Relaxed surfaces of Ba2Sr3V3O13 (P63/m)

Miller indices refer to the conventional cell with roughly a = 10.1 Å, c = 7.7 Å. A slab's termination, or an adsorbate's site, needn't be the most stable one. Unless it was free, the lattice is the bulk crystal's, which may come from another functional.

A (0001) slab (4 Ba, 26 O, 6 Sr and 6 V atoms), relaxed in r2SCAN+U with the first 8 atoms held:
42
Lattice="10.2187 0 0 -5.1094 8.8497 0 0 0 23.4289" pbc="T T F"
O 2.995 0.83 9.919
O 8.002 2.178 9.919
O 4.331 5.841 9.919
Ba 5.109 2.95 10.461
Ba 0 5.9 10.467
O 0.778 3.009 11.009
O -2.893 6.671 11.009
O 2.115 8.019 11.009
Ba 5.109 2.95 6.767
O 3.023 1.051 7.205
O 7.798 2.091 7.206
O 4.507 5.705 7.206
V 3.802 0.28 8.502
O 5.394 0.987 8.538
V 8.077 3.152 8.502
O 3.267 3.684 8.54
O -0.648 3.948 8.466
O 6.669 4.179 8.538
V 3.449 5.416 8.503
O 2.013 6.313 8.467
O -1.368 7.438 8.465
O 10.217 0 8.646
Sr 1.233 2.25 8.705
Sr -3.778 6.655 8.705
Sr 2.541 8.792 8.706
Sr 2.567 0.058 12.221
Sr 8.887 2.195 12.222
Sr 3.876 6.601 12.221
O 0.001 0.001 12.287
V 1.659 3.434 12.425
O -1.562 4.669 12.389
O 1.844 5.165 12.387
V -2.968 5.697 12.425
O -0.285 7.864 12.389
V 1.308 8.569 12.427
O 6.477 1.411 12.463
O 3.094 2.537 12.461
O 5.757 4.902 12.463
O 0.601 3.146 13.722
O -2.687 6.758 13.722
O 2.087 7.797 13.724
Ba -0.001 5.898 14.158

A (0001) slab with H added as an adsorbate (4 Ba, 1 H, 26 O, 6 Sr and 6 V atoms, net moment 1 μB), relaxed in r2SCAN+U with the first 17 atoms held:
43
Lattice="10.2187 0 0 -5.1094 8.8497 0 0 0 23.4289" pbc="T T F"
Ba 5.109 2.95 6.769
O 3.023 1.051 7.206
O 7.798 2.091 7.208
O 4.507 5.705 7.208
V 3.802 0.28 8.504
O 5.394 0.987 8.54
V 8.077 3.152 8.504
O 3.267 3.684 8.542
O -0.648 3.948 8.468
O 6.669 4.179 8.539
V 3.449 5.416 8.505
O 2.013 6.313 8.469
O -1.368 7.438 8.467
O 10.217 0 8.648
Sr 1.233 2.25 8.707
Sr -3.778 6.655 8.707
Sr 2.541 8.792 8.708
O 2.984 0.847 9.907
O 7.994 2.161 9.908
O 4.349 5.841 9.908
Ba -0.003 5.9 10.159
Ba 5.11 2.95 10.74
O 0.755 2.911 11.009
O -2.965 6.739 11.008
O 2.207 8.048 11.008
Sr 2.524 0.061 12.203
Sr 8.904 2.156 12.205
O -1.586 4.661 12.237
O 1.859 5.149 12.231
Sr 3.897 6.633 12.205
O -0.283 7.888 12.233
V 1.641 3.441 12.384
V -2.953 5.709 12.385
V 1.307 8.55 12.385
O 6.491 1.397 12.497
O 3.075 2.532 12.496
O 5.76 4.923 12.497
O 5.109 8.848 12.691
O 0.579 3.244 13.697
O -2.592 6.728 13.697
O 2.008 7.729 13.698
H 5.109 8.848 13.655
Ba -0.002 5.899 14.04

A (0001) slab (4 Ba, 26 O, 6 Sr and 6 V atoms), relaxed in r2SCAN+U with the first 17 atoms held:
42
Lattice="10.2187 0 0 -5.1094 8.8497 0 0 0 23.4289" pbc="T T F"
Ba 5.109 2.95 6.769
O 3.023 1.051 7.206
O 7.798 2.091 7.208
O 4.507 5.705 7.208
V 3.802 0.28 8.504
O 5.394 0.987 8.54
V 8.077 3.152 8.504
O 3.267 3.684 8.542
O -0.648 3.948 8.468
O 6.669 4.179 8.539
V 3.449 5.416 8.505
O 2.013 6.313 8.469
O -1.368 7.438 8.467
O 10.217 0 8.648
Sr 1.233 2.25 8.707
Sr -3.778 6.655 8.707
Sr 2.541 8.792 8.708
O 2.99 0.849 9.91
O 7.99 2.164 9.91
O 4.349 5.835 9.911
Ba -0.002 5.9 10.164
Ba 5.11 2.951 10.728
O 0.742 2.948 10.997
O -2.931 6.736 10.998
O 2.182 8.016 10.996
Sr 2.561 0.065 12.211
Sr 8.884 2.189 12.212
Sr 3.881 6.601 12.21
O -1.576 4.675 12.257
O 1.844 5.154 12.256
O -0.278 7.873 12.259
O -0.001 0.001 12.357
V 1.63 3.443 12.381
V -2.948 5.719 12.382
V 1.312 8.54 12.381
O 6.488 1.389 12.48
O 3.07 2.539 12.479
O 5.768 4.924 12.481
O 0.572 3.221 13.692
O -2.609 6.745 13.693
O 2.032 7.735 13.693
Ba -0.002 5.899 14.056
